Relaxed structures: amorphous SiO2/HfO2 with an oxide layer of 50% Mo and 50% V

Each slab has the added oxide between SiO2 below and HfO2 above. Learned potentials melted, quenched and relaxed it. DFT then relaxed only its middle, for up to 12 steps.

A slab (Hf24Mo4O118Si24V4), relaxed in r2SCAN:
174
Lattice="10.5 0 0 0 10.5 0 0 0 31" pbc="T T F"
O 8.882 0.385 5.25
O 0.942 1.291 5.343
O 3.593 0.827 5.477
O 0.524 9.231 5.472
O 6.196 0.616 5.562
O 0.556 6.672 5.704
Si 10.387 0.167 5.83
O 7.774 2.646 6.043
O 2.601 3.229 5.985
Si 7.65 1.052 6.096
Si 2.325 1.642 6.086
O 9.667 4.363 6.201
O 2.803 8.039 6.209
Si 1.197 8.036 6.325
O 5.389 7.23 6.392
Si 4.857 0.524 6.46
O 7.023 5.058 6.466
Si 8.195 3.984 6.822
O 4.294 5.002 6.797
Si 0.125 5.529 6.771
Si 5.708 5.776 7.053
Si 4.173 8.086 7.069
Si 2.924 4.26 7.2
O 4.696 9.592 7.162
O 10.269 0.291 7.44
O 1.544 5.079 7.431
O 7.701 0.554 7.648
O 2.305 1.253 7.689
O 4.858 1.587 7.718
O 9.619 6.216 7.864
O 0.794 8.129 7.922
O 8.791 8.791 8.344
O 8.339 3.732 8.419
Si 8.999 10.402 8.35
Si 3.509 1.893 8.596
O 3.242 3.494 8.605
O 5.988 5.991 8.641
O 3.883 7.493 8.563
Si 9.894 7.629 8.601
Si 5.007 6.894 9.578
O 9.407 0.437 9.799
Si 8.467 3.628 10.035
O 3.593 1.418 10.099
O 9.913 7.281 10.182
O 5.819 8.14 10.214
O 9.942 2.975 10.398
O 8.335 5.139 10.621
O 7.433 2.505 10.684
O 4.286 5.964 10.695
Si 10.112 1.423 10.863
O 1.155 1.021 11.055
O 7.134 10.268 11.196
Si 8.97 6.505 11.272
Si 2.73 1.173 11.427
Si 6.671 8.726 11.469
O 7.847 7.62 11.736
Si 7.484 1.268 11.79
Si 3.433 6.238 12.043
O 3.407 10.354 12
O 1.941 5.65 12.075
O 9.126 1.197 12.19
O 3.255 7.825 12.169
O 2.907 2.393 12.503
O 9.892 6.005 12.501
O 5.608 8.854 12.713
Si 3.997 9.097 12.781
O 6.601 1.6 13.076
O 6.95 4.934 13.145
Si 0.781 5.636 13.232
O 4.254 5.633 13.323
O 0.722 1.447 13.679
O 9.887 9.42 13.74
V 1.89 2.63 13.935
O 0.962 4.12 13.851
V 9.873 0.378 14.336
Mo 5.691 4.905 14.253
O 3.541 9.304 14.3
O 1.038 6.652 14.475
O 5.072 3.257 14.604
O 8.309 0.824 14.891
Hf 6.574 1.87 15.074
O 2.661 2.26 15.338
O 9.445 5.548 15.378
O 7.427 3.608 15.563
O 5.914 6.064 15.601
O 5.067 0.428 15.746
Si 4.099 9.58 15.757
O 0.259 0.33 15.932
Mo 0.19 6.707 16.225
O 9.566 8.18 16.284
O 4.462 8.181 16.451
O 1.725 5.032 16.657
O 1.637 7.645 16.843
O 9.944 2.904 16.923
Hf 8.57 4.583 16.88
O 3.032 10.077 16.879
O 6.943 8.716 17.124
Hf 3.864 1.454 17.288
O 6.019 2.176 17.29
O 8.796 0.131 17.387
Mo 0.065 1.357 17.473
Hf 5.817 6.985 17.455
V 8.551 9 17.48
O 3.697 3.487 17.583
O 10.121 5.889 17.718
O 1.769 1.585 17.84
O 7.374 5.872 17.836
O 4.065 6.096 17.998
Mo 2.646 4.814 18.088
Hf 2.966 8.227 18.219
V 6.547 2.547 18.909
O 8.028 3.586 18.93
O 4.532 0.688 18.967
O 5.042 8.372 19.087
O 8.826 8.513 19.108
O 9.947 1.25 19.162
O 1.671 3.779 19.247
O 2.027 6.513 19.227
O 1.816 9.492 19.191
O 5.382 3.354 19.632
O 7.09 0.988 19.72
Hf 5.625 9.979 20.083
Hf 8.429 4.668 20.801
O 9.918 6.061 20.784
Hf 8.875 1.506 20.92
O 9.952 3.277 21.031
Hf 8.785 7.875 21.003
O 2.77 1.207 21.119
Hf 1.462 2.812 21.067
Hf 1.434 6.58 21.097
Hf 1.584 9.915 21.076
O 7.328 6.37 21.221
O 2.847 8.158 21.215
O 7.31 9.487 21.265
O 7.399 2.943 21.402
O 0.211 8.386 21.412
O 0.235 0.901 21.512
O 2.312 4.689 21.476
O 4.886 9.984 22.084
O 4.756 2.919 22.491
O 4.771 6.365 22.477
O 8.241 1.032 22.89
O 8.264 4.705 22.922
Hf 3.774 1.196 22.992
O 2.286 2.791 23.041
Hf 3.78 4.651 23.012
Hf 3.797 8.1 23.025
O 8.255 8.057 22.987
O 2.319 6.528 23.074
O 2.457 9.9 23.071
Hf 6.732 2.885 23.309
Hf 6.731 6.388 23.309
Hf 6.732 9.886 23.312
O 5.842 1.135 23.934
O 5.843 4.636 23.927
O 5.841 8.136 23.936
O 10.317 2.876 23.965
O 10.316 6.381 23.968
O 10.316 9.88 23.977
Hf 9.254 1.133 24.682
Hf 9.256 4.634 24.669
Hf 9.254 8.134 24.677
O 2.894 1.132 24.855
Hf 1.568 2.881 24.902
O 2.896 4.635 24.853
Hf 1.569 6.382 24.904
O 2.898 8.134 24.865
Hf 1.569 9.879 24.907
O 8.04 2.883 25.028
O 8.038 6.378 25.024
O 8.037 9.88 25.035
O 0.529 4.629 25.741
O 0.527 8.128 25.749
O 0.528 1.134 25.751

A slab (Hf24Mo4O118Si24V4), relaxed in r2SCAN:
174
Lattice="10.5 0 0 0 10.5 0 0 0 30" pbc="T T F"
O 8.595 2.858 5.025
O 0.786 3.398 5.201
O 10.207 0.818 5.289
O 5.875 2.416 5.346
O 2.65 5.409 5.364
O 3.262 2.797 5.5
Si 10.053 2.413 5.627
O 3.583 8.041 5.573
O 1.741 9.798 5.565
O 4.184 0.282 5.785
Si 7.246 3.088 5.926
Si 2.167 3.931 5.905
Si 4.482 1.883 6.03
O 9.866 8.601 5.984
O 5.073 6.066 6.137
Si 0.245 10.005 6.1
O 7.181 4.684 6.209
Si 3.532 6.531 6.177
O 7.477 7.368 6.175
Si 3.209 9.513 6.161
Si 6.567 6.095 6.712
Si 8.673 8.107 7.008
O 10.048 2.59 7.237
O 7.49 2.323 7.335
O 2.063 4.099 7.539
O 4.572 2.184 7.62
O 2.935 6.519 7.698
O 0.291 10.341 7.69
O 3.147 9.309 7.763
O 8.343 9.506 7.802
Si 8.811 2.454 8.257
O 6.499 6.269 8.333
O 8.938 7.068 8.277
Si 2.335 5.307 8.61
Si 9.527 10.202 8.699
O 8.856 1.093 9.122
Si 4.474 1.797 9.174
O 8.743 3.654 9.272
Si 7.751 6.663 9.349
Si 3.518 9.409 9.3
O 4.462 0.218 9.472
O 1.332 6.244 9.54
O 3.547 4.877 9.64
O 0.676 3.936 9.686
O 4.392 8.117 9.68
O 3.01 2.322 9.755
O 0.658 1.159 9.955
O 10.016 9.358 10.007
O 5.613 2.452 10.113
O 2.21 9.546 10.233
O 7.011 7.794 10.286
Si 9.616 4.423 10.434
O 8.504 5.675 10.364
Mo 1.391 2.499 10.576
Si 5.484 7.816 10.833
Si 0.798 9.277 11.002
Si 3.952 5.211 11.189
Si 1.223 6.325 11.168
O 5.125 6.316 11.372
O 9.946 3.118 11.544
O 0 5.373 11.63
O 0.887 7.807 11.643
Si 5.487 2.643 11.732
O 4.372 3.823 11.928
O 2.586 5.781 11.858
O 5.254 9.02 11.905
O 1.881 2.047 12.309
O 0.667 10.251 12.311
O 5.128 1.198 12.388
O 6.844 3.14 12.406
Si 4.752 10.199 12.88
Si 1.755 0.617 13.129
O 3.141 10.281 13.117
V 9.955 4.046 13.197
O 8.418 5.057 13.254
Si 7.578 3.732 13.723
O 0.765 4.322 14.033
O 8.937 2.846 14.052
O 5.402 9.76 14.314
O 1.349 1.065 14.637
O 6.559 3.811 14.967
O 9.141 0.172 15.21
O 5.657 1.264 15.762
O 3.746 8.376 15.827
O 8.827 5.165 15.851
O 8.692 8.082 15.994
O 0.804 8.527 16.029
V 4.919 10.191 15.955
O 3.32 0.428 16.435
V 1.742 1.168 16.371
V 6.273 2.777 16.409
Mo 9.52 9.691 16.503
Mo 2.338 8.096 16.837
Mo 8.491 6.441 16.894
O 1.632 2.597 17.119
O 5.816 9.609 17.194
O 0.637 0.127 17.253
O 5.111 3.319 17.404
O 2.115 6.454 17.431
O 7.472 2.502 17.539
O 6.818 6.299 17.466
O 8.454 10.178 17.788
O 9.781 6.427 18.09
O 2.633 8.991 18.34
O 7.803 8.054 19.236
O 5.612 1.112 19.318
O 2.619 1.188 19.263
Hf 6.37 3.116 19.336
O 10.455 4.381 19.316
O 2.422 4.543 19.284
O 7.69 4.702 19.306
Hf 1.064 6.113 19.299
O 5.242 8.102 19.319
Hf 6.505 9.713 19.328
O 0.027 1.202 19.411
O 5.186 4.802 19.401
O 0.32 8.25 19.389
Hf 1.377 2.845 19.648
Hf 6.567 6.404 19.641
Hf 1.282 10.067 19.596
O 7.973 2.678 20.634
O 2.707 6.631 20.562
Hf 4.046 1.157 20.744
Hf 9.23 8.123 20.72
O 8.036 10.047 20.654
Hf 9.092 4.579 20.778
Hf 3.797 4.718 20.793
Hf 9.212 1.154 20.893
Hf 3.959 8.163 20.865
O 2.775 9.823 20.943
O 2.784 2.87 21.114
O 0.013 6.31 21.133
O 8.023 6.409 21.099
O 5.273 2.925 21.172
O 5.336 9.877 21.2
O 0.029 2.897 21.328
O 5.225 6.438 21.318
O 0.032 9.903 21.297
O 4.136 1.143 22.922
O 9.386 1.149 22.916
O 4.132 4.647 22.92
O 9.381 4.649 22.917
O 4.135 8.147 22.923
O 9.384 8.14 22.92
O 1.412 1.142 23.118
O 6.664 1.143 23.109
O 1.41 4.643 23.122
O 6.659 4.643 23.11
O 1.412 8.137 23.121
O 6.661 8.144 23.111
Hf 0.297 2.893 23.404
Hf 5.546 2.893 23.401
Hf 0.295 6.39 23.41
Hf 5.545 6.393 23.4
Hf 0.299 9.89 23.403
Hf 5.545 9.894 23.404
Hf 2.883 1.141 24.508
Hf 8.133 1.143 24.499
Hf 2.884 4.641 24.509
Hf 8.13 4.642 24.501
Hf 2.883 8.139 24.51
Hf 8.13 8.142 24.502
O 1.734 2.891 24.934
O 4.176 2.892 24.874
O 6.983 2.893 24.927
O 9.424 2.895 24.872
O 1.736 6.39 24.94
O 4.179 6.393 24.876
O 6.983 6.393 24.925
O 9.425 6.392 24.881
O 1.734 9.889 24.933
O 4.176 9.895 24.879
O 6.984 9.893 24.928
O 9.425 9.896 24.87

A slab (Hf24Mo4O118Si24V4), relaxed in r2SCAN:
174
Lattice="10.5 0 0 0 10.5 0 0 0 30" pbc="T T F"
O 2.804 2.815 5.111
O 8.186 3.61 5.092
O 4.209 0.537 5.322
O 5.684 2.677 5.258
O 9.304 6.249 5.349
O 0.268 4.088 5.432
O 7.726 0.898 5.476
O 0.856 7.983 5.534
Si 4.201 2.12 5.684
Si 7.235 2.443 5.767
Si 9.264 4.665 5.766
O 3.549 8.567 5.842
O 8.827 8.846 5.775
O 6.186 9.282 5.755
Si 1.425 3.113 6.003
Si 9.853 7.605 6.085
Si 4.667 9.713 6.143
Si 7.643 9.903 6.168
O 0.707 1.694 6.397
Si 2.077 8.446 6.517
O 1.689 9.894 7.122
O 4.124 2.274 7.29
O 8.797 4.752 7.32
O 7.365 2.613 7.389
O 1.978 3.761 7.388
Si 0.971 0.713 7.679
O 2.145 7.383 7.75
O 10.065 7.369 7.711
O 4.688 10.034 7.731
O 7.71 10.076 7.778
Si 2.926 2.761 8.257
Si 7.881 3.848 8.307
O 10.11 0.345 8.442
O 1.993 1.491 8.687
Si 0.854 7.152 8.714
O 6.594 4.593 8.952
Si 8.713 10.251 9.053
Si 4.742 10.091 9.321
O 3.377 3.733 9.442
O 0.8 5.71 9.416
O 8.827 3.375 9.527
O 4.609 1.145 9.793
O 0.902 8.314 9.873
O 8.981 8.872 9.935
O 6.081 9.412 10.012
O 8.061 0.77 10.119
O 3.511 9.297 10.073
O 6.479 6.855 10.173
Si 6.396 5.268 10.418
Si 10.162 8.303 10.933
Si 3.532 4.201 10.969
Si 0.744 5.493 11.03
Si 8.855 3.728 11.115
O 4.951 4.971 11.081
Si 6.304 8.173 11.072
Si 4.633 1.561 11.385
O 7.635 4.784 11.361
O 10.329 4.259 11.474
O 2.286 5.144 11.472
Si 7.609 1.254 11.601
O 6.167 1.992 11.62
O 10.396 6.805 11.574
Si 3.757 9.233 11.68
O 3.655 2.792 11.775
O 8.667 2.407 12.017
O 4.947 8.158 11.967
O 7.539 8.144 12.136
O 4.187 0.222 12.168
O 10.002 9.207 12.318
O 2.542 8.751 12.633
O 7.541 0.071 12.674
Mo 8.524 9.111 13.459
Si 2.878 8.511 14.199
O 4.723 1.838 14.3
O 3.494 7.047 14.488
O 8.89 7.631 14.477
O 3.364 4.247 14.649
O 6.607 8.634 14.725
O 3.942 9.57 14.834
O 8.911 10.285 14.758
O 1.458 8.742 14.992
Mo 4.596 3.111 15.38
O 6.14 4.01 15.369
O 1.783 0.993 15.602
V 3.04 5.775 15.622
V 5.529 9.447 15.688
O 8.888 4.236 15.917
O 6.342 0.404 15.997
O 1.58 6.145 16.092
V 8.297 7.294 16.206
O 1.549 3.569 16.285
Mo 1.484 10.01 16.348
O 7.046 6.221 16.402
Hf 8.28 0.57 16.639
O 9.835 1.923 16.612
V 7.514 4.112 16.678
O 7.391 2.452 17.015
O 4.071 5.646 16.994
O 9.503 6.518 17.01
O 8.217 8.915 16.965
O 4.28 2.522 17.061
O 5.216 8.786 17.239
O 10.407 9.994 17.239
Mo 0.613 2.817 17.448
O 2.74 9.624 17.472
O 1.558 1.581 18.367
O 7.792 4.556 18.53
O 8.303 0.384 18.69
O 10.474 4.068 18.659
O 2.654 4.053 18.899
O 0.136 7.489 18.95
O 2.792 7.5 18.867
Hf 9.427 9.112 18.93
Hf 3.858 5.755 19.038
O 8.119 7.517 19.027
Hf 4.164 9.078 19.034
Hf 4.104 2.488 19.11
Hf 9.407 5.858 19.114
O 3.67 0.54 19.34
O 5.208 7.162 19.634
O 5.987 2.04 19.718
O 5.146 4.335 19.718
O 0.517 9.622 20.134
O 5.892 9.562 20.107
Hf 7.006 3.905 20.311
Hf 7.224 0.625 20.373
Hf 1.768 0.69 20.392
Hf 1.536 7.582 20.423
Hf 1.378 3.973 20.508
Hf 6.863 7.747 20.483
O 0.276 5.715 20.647
O 0.524 2.214 20.704
O 7.973 5.744 20.832
O 3.054 2.447 20.91
O 8.181 2.366 20.93
O 2.855 5.847 20.88
O 2.955 9.168 20.882
O 8.342 9.319 20.861
O 1.791 0.574 22.542
O 7.042 0.567 22.543
O 1.788 4.062 22.539
O 7.038 4.07 22.542
O 1.793 7.568 22.538
O 7.041 7.567 22.544
O 4.321 0.568 22.733
O 9.568 0.567 22.74
O 4.316 4.066 22.736
O 9.566 4.068 22.738
O 4.319 7.568 22.739
O 9.569 7.566 22.732
Hf 3.202 2.316 23.026
Hf 8.454 2.317 23.026
Hf 3.205 5.816 23.022
Hf 8.452 5.817 23.027
Hf 3.206 9.319 23.024
Hf 8.455 9.316 23.027
Hf 0.54 0.567 24.128
Hf 5.79 0.567 24.126
Hf 0.54 4.066 24.126
Hf 5.787 4.066 24.126
Hf 0.541 7.565 24.121
Hf 5.791 7.566 24.129
O 1.833 2.318 24.502
O 7.082 2.319 24.497
O 1.835 5.816 24.492
O 7.084 5.819 24.502
O 1.835 9.319 24.494
O 7.085 9.317 24.5
O 4.64 2.316 24.552
O 9.892 2.317 24.554
O 4.642 5.817 24.551
O 9.893 5.819 24.552
O 4.643 9.32 24.554
O 9.894 9.314 24.552

A slab (Hf24Mo4O118Si24V4), relaxed in r2SCAN:
174
Lattice="10.5 0 0 0 10.5 0 0 0 30" pbc="T T F"
O 7.322 1.73 5.085
O 6.641 9.567 5.165
O 9.236 10.458 5.194
O 0.609 8.67 5.31
O 7.77 4.581 5.403
O 7.495 7.1 5.351
Si 7.697 0.242 5.638
O 1.306 0.767 5.554
O 10.034 6.24 5.617
O 2.22 6.694 5.811
O 4.83 7.526 5.753
Si 0.179 10.134 5.848
Si 6.352 8.117 5.897
O 3.028 2.708 6.024
Si 7.357 3.101 5.992
Si 8.454 5.959 5.993
O 4.219 4.967 6.113
Si 0.727 7.261 6.111
Si 3.73 6.478 6.377
O 5.844 3.1 6.609
Si 1.938 1.7 6.726
Si 4.263 3.494 6.78
O 8.655 2.882 6.92
O 7.672 0.173 7.272
O 0.671 2.4 7.527
O 6.643 8.289 7.48
O 0.143 10.117 7.479
O 8.443 6.073 7.626
O 0.541 7.594 7.711
O 2.887 0.908 7.812
O 3.634 6.554 7.975
Si 9.725 2.888 8.108
Si 7.491 9.409 8.28
O 3.903 3.24 8.372
Si 0.024 8.908 8.559
O 10.012 4.357 8.742
O 8.911 8.806 8.775
Si 3.498 1.824 9.067
Si 9.025 5.599 9.053
O 9.328 2.152 9.494
Si 3.347 6.751 9.513
O 3.185 8.374 9.595
O 6.691 9.845 9.608
O 4.711 1.019 9.736
O 7.801 5.171 10.027
O 10 6.453 10.034
O 0.729 8.989 10.002
O 2.049 5.997 10.139
O 2.458 2.317 10.226
O 4.637 6.162 10.293
Si 5.728 0.131 10.637
Si 2.196 9.012 10.706
Si 9.819 2.794 10.938
Si 0.661 5.67 10.9
O 0.344 4.076 11.057
O 2.363 0.024 11.155
Si 1.82 1.491 11.466
O 0.208 1.574 11.511
O 6.572 1.113 11.612
Si 7.764 4.751 11.608
O 4.944 9.558 11.57
O 8.468 3.272 11.722
Si 4.94 5.772 11.822
O 6.195 4.78 11.989
O 2.699 8.215 12.046
O 0.598 6.234 12.428
O 3.633 5.031 12.484
O 8.53 5.774 12.59
Si 4.225 8.536 12.589
O 5.102 7.162 12.654
O 2.326 1.869 12.966
O 9.488 8.202 13.161
O 8.815 0.206 13.288
V 7.223 0.983 13.295
Si 9.752 6.589 13.297
O 6.313 10.442 14.049
O 10.394 2.551 14.149
O 4.085 9.095 14.093
Mo 3.352 5.26 14.32
O 7.476 2.289 14.407
V 1.502 2.336 14.466
V 9.219 9.415 14.455
O 2.678 6.79 14.69
O 2.322 3.845 14.885
O 9.834 6.255 14.88
O 4.893 5.192 14.988
O 8.102 8.621 15.381
O 0.105 8.812 15.406
O 1.596 1.208 15.68
O 9.518 0.466 15.846
Hf 8.946 2.449 15.789
Mo 3.916 8.807 15.934
O 0.04 3.76 16.336
O 7.672 4.143 16.282
Hf 9.494 7.391 16.504
O 2.346 9.336 16.536
O 5.015 9.859 16.665
O 4.193 7.306 16.795
Hf 0.593 10.256 16.976
O 7.61 6.828 17.179
O 3.595 2.171 17.402
O 2.262 5.164 17.369
Mo 7 5.186 17.507
V 0.678 4.611 17.611
O 5.264 5.119 17.582
O 8.799 2.211 17.736
O 10.235 6.026 17.931
O 10.372 8.559 17.979
Hf 3.668 6.168 18.587
O 0.578 0.609 18.804
O 3.019 0.057 18.928
Mo 4.163 1.796 18.932
O 5.503 3.022 19.012
O 0.539 3.596 19.015
O 7.603 4.807 19.149
O 5.452 0.339 19.238
O 2.538 7.678 19.215
O 5.291 7.339 19.325
Hf 9.54 1.777 19.47
Hf 4.182 9.106 19.685
O 8.505 0.105 19.787
Hf 0.192 7.549 19.88
O 3.226 4.899 20.027
O 8.725 7.399 20.139
O 2.91 2.224 20.235
Hf 1.754 0.293 20.625
Hf 6.883 0.542 20.715
O 8.054 2.446 20.698
Hf 6.568 3.738 20.661
Hf 1.651 3.998 20.728
Hf 6.854 7.32 20.674
O 0.565 5.719 20.953
O 0.482 9.179 20.989
O 0.489 2.075 21.137
O 6.003 9.142 21.092
O 5.983 5.605 21.212
O 3.23 9.538 21.243
O 5.571 2.088 21.269
O 1.688 0.408 22.829
O 6.937 0.408 22.819
O 1.687 3.906 22.826
O 6.935 3.911 22.819
O 1.688 7.412 22.825
O 6.936 7.408 22.817
O 4.409 0.412 23.011
O 9.662 0.409 23.019
O 4.406 3.909 23.011
O 9.661 3.91 23.018
O 4.41 7.41 23.018
O 9.659 7.412 23.013
Hf 0.277 2.16 23.31
Hf 5.526 2.161 23.298
Hf 0.273 5.662 23.304
Hf 5.523 5.659 23.3
Hf 0.278 9.16 23.309
Hf 5.526 9.161 23.298
Hf 2.944 0.409 24.41
Hf 8.19 0.408 24.405
Hf 2.939 3.908 24.408
Hf 8.187 3.909 24.405
Hf 2.939 7.409 24.409
Hf 8.187 7.409 24.404
O 1.645 2.161 24.786
O 4.089 2.16 24.827
O 6.893 2.162 24.772
O 9.334 2.159 24.831
O 1.642 5.664 24.777
O 4.084 5.655 24.829
O 6.889 5.66 24.776
O 9.332 5.662 24.828
O 1.647 9.158 24.784
O 4.09 9.163 24.828
O 6.894 9.161 24.773
O 9.336 9.157 24.832

A slab (Hf24Mo4O118Si24V4), relaxed in r2SCAN:
174
Lattice="10.5 0 0 0 10.5 0 0 0 30" pbc="T T F"
O 9.89 1.242 5.01
O 2.17 0.05 5.05
O 4.675 0.869 5.076
O 7.197 1.579 5.253
O 4.207 8.718 5.412
O 5.341 3.475 5.531
Si 0.76 0.581 5.703
Si 3.661 10.243 5.68
Si 5.706 1.906 5.795
O 4.379 6.017 5.79
O 2.787 3.875 5.892
Si 8.631 1.666 6.003
Si 4.265 4.461 6.245
Si 4.683 7.5 6.402
O 0.191 9.733 6.41
O 1.183 1.843 6.628
O 8.65 3.185 6.592
O 0.354 4.46 6.561
O 6.298 7.531 6.664
Si 1.56 3.396 6.84
O 8.454 5.859 6.967
O 8.646 0.603 7.245
Si 9.352 4.511 7.196
O 3.704 10.429 7.306
O 5.608 1.663 7.412
O 8.622 8.437 7.548
Si 7.62 7.162 7.551
Si 9.533 9.768 7.552
O 3.813 7.754 7.758
O 4.452 4.374 7.869
Si 4.726 0.668 8.336
O 2.054 3.38 8.385
O 9.582 4.357 8.792
Si 3.225 4.333 8.934
O 2.517 5.774 8.884
O 10.29 9.968 8.986
O 7.042 6.878 9.069
Si 3.231 7.187 9.138
O 5.747 10.21 9.136
O 3.808 1.413 9.441
O 1.99 7.98 9.806
O 10.069 6.561 10.111
O 4.519 7.052 10.093
Si 9.389 5.048 10.207
O 3.76 4.103 10.409
Si 6.103 7.138 10.393
O 7.833 4.618 10.511
Si 0.23 10.219 10.532
O 1.698 0.423 10.726
Si 0.809 7.403 10.807
Si 5.83 10.037 10.758
Si 3.246 0.876 10.883
O 6.44 8.585 11.001
O 9.568 0.602 11.232
O 0.206 8.805 11.338
O 4.298 10.192 11.303
O 6.888 0.558 11.438
O 10.113 4.5 11.546
O 6.34 6.19 11.678
Si 4.077 3.574 11.895
Si 6.947 4.71 11.874
O 3.488 2.063 11.961
O 1.536 6.525 11.98
O 5.704 3.684 12.073
Si 8.309 0.419 12.226
O 3.273 4.438 13.009
Si 9.594 5.063 12.999
O 8.35 9.459 12.968
O 8.024 4.596 13.11
O 9.544 6.715 13.166
O 8.4 1.625 13.289
V 1.881 5.494 13.397
O 0.374 4.635 13.898
V 8.685 8.057 13.984
O 4.588 6.917 14.079
O 7.287 7.176 14.452
O 6.332 2.483 14.69
O 2.197 6.352 14.666
Si 7.925 1.986 14.783
O 1.175 1.073 15.077
Mo 5.606 7.371 15.326
O 8.789 3.212 15.407
O 9.277 8.611 15.379
O 5.633 9.127 15.387
O 7.936 0.705 15.747
O 3.034 9.794 16.039
Mo 5.381 2.479 16.274
O 3.835 3.372 16.268
Mo 1.69 0.287 16.481
O 6.027 5.762 16.539
O 4.945 0.853 16.763
O 0.665 3.944 16.791
V 9.541 3.409 17.011
O 4.572 7.587 16.976
O 0.279 9.818 17.09
Hf 8.825 10.291 17.276
O 6.473 2.957 17.458
Hf 5.036 9.48 17.516
O 9.488 1.819 17.599
O 7.188 9.068 17.642
O 2.162 1.622 17.729
Hf 2.414 3.79 17.789
O 3.494 5.477 17.797
O 8.719 4.547 17.936
V 5.093 5.979 17.99
O 3.156 9.358 18.572
O 5.686 4.702 19.059
O 3.605 3.09 19.304
O 5.594 7.258 19.295
O 5.67 10.129 19.332
O 1.058 3.466 19.444
O 0.591 7.718 19.358
O 8.788 10.247 19.353
O 8.336 6.916 19.562
O 1.151 10.404 19.725
Hf 7.702 4.929 19.813
O 2.96 6.932 19.798
Mo 2.167 8.504 19.834
Hf 7.372 8.683 19.774
Hf 2.019 1.718 19.88
O 8.579 3.198 20.192
Hf 4.783 3.618 20.964
Hf 9.985 7.002 21.038
Hf 10.099 10.297 20.996
Hf 4.928 0.107 21.129
Hf 10.267 3.73 21.065
Hf 4.59 6.945 21.116
O 3.43 1.436 21.198
O 3.528 8.873 21.204
O 8.841 8.728 21.321
O 0.556 1.752 21.422
O 3.725 5.164 21.392
O 6.244 5.195 21.405
O 8.929 5.321 21.359
O 6.005 1.801 21.48
O 0.858 5.425 21.506
O 0.912 8.723 21.533
O 6.136 8.737 21.487
O 4.973 0.02 23.165
O 10.224 0.017 23.159
O 4.982 3.513 23.164
O 10.233 3.506 23.16
O 4.975 7.022 23.168
O 10.227 7.016 23.161
O 2.252 0.017 23.359
O 7.501 0.015 23.36
O 2.261 3.514 23.352
O 7.51 3.515 23.352
O 2.253 7.016 23.359
O 7.502 7.017 23.362
Hf 1.139 1.766 23.644
Hf 6.389 1.767 23.647
Hf 1.145 5.262 23.643
Hf 6.393 5.264 23.649
Hf 1.138 8.767 23.645
Hf 6.387 8.768 23.653
Hf 3.722 0.018 24.749
Hf 8.974 0.015 24.745
Hf 3.726 3.514 24.746
Hf 8.978 3.511 24.743
Hf 3.724 7.016 24.75
Hf 8.977 7.014 24.746
O 5.017 1.767 25.122
O 10.267 1.761 25.118
O 5.021 5.265 25.117
O 10.272 5.261 25.111
O 5.016 8.772 25.125
O 10.268 8.766 25.116
O 2.575 1.77 25.174
O 7.827 1.768 25.173
O 2.581 5.264 25.172
O 7.833 5.263 25.173
O 2.575 8.767 25.172
O 7.828 8.765 25.175
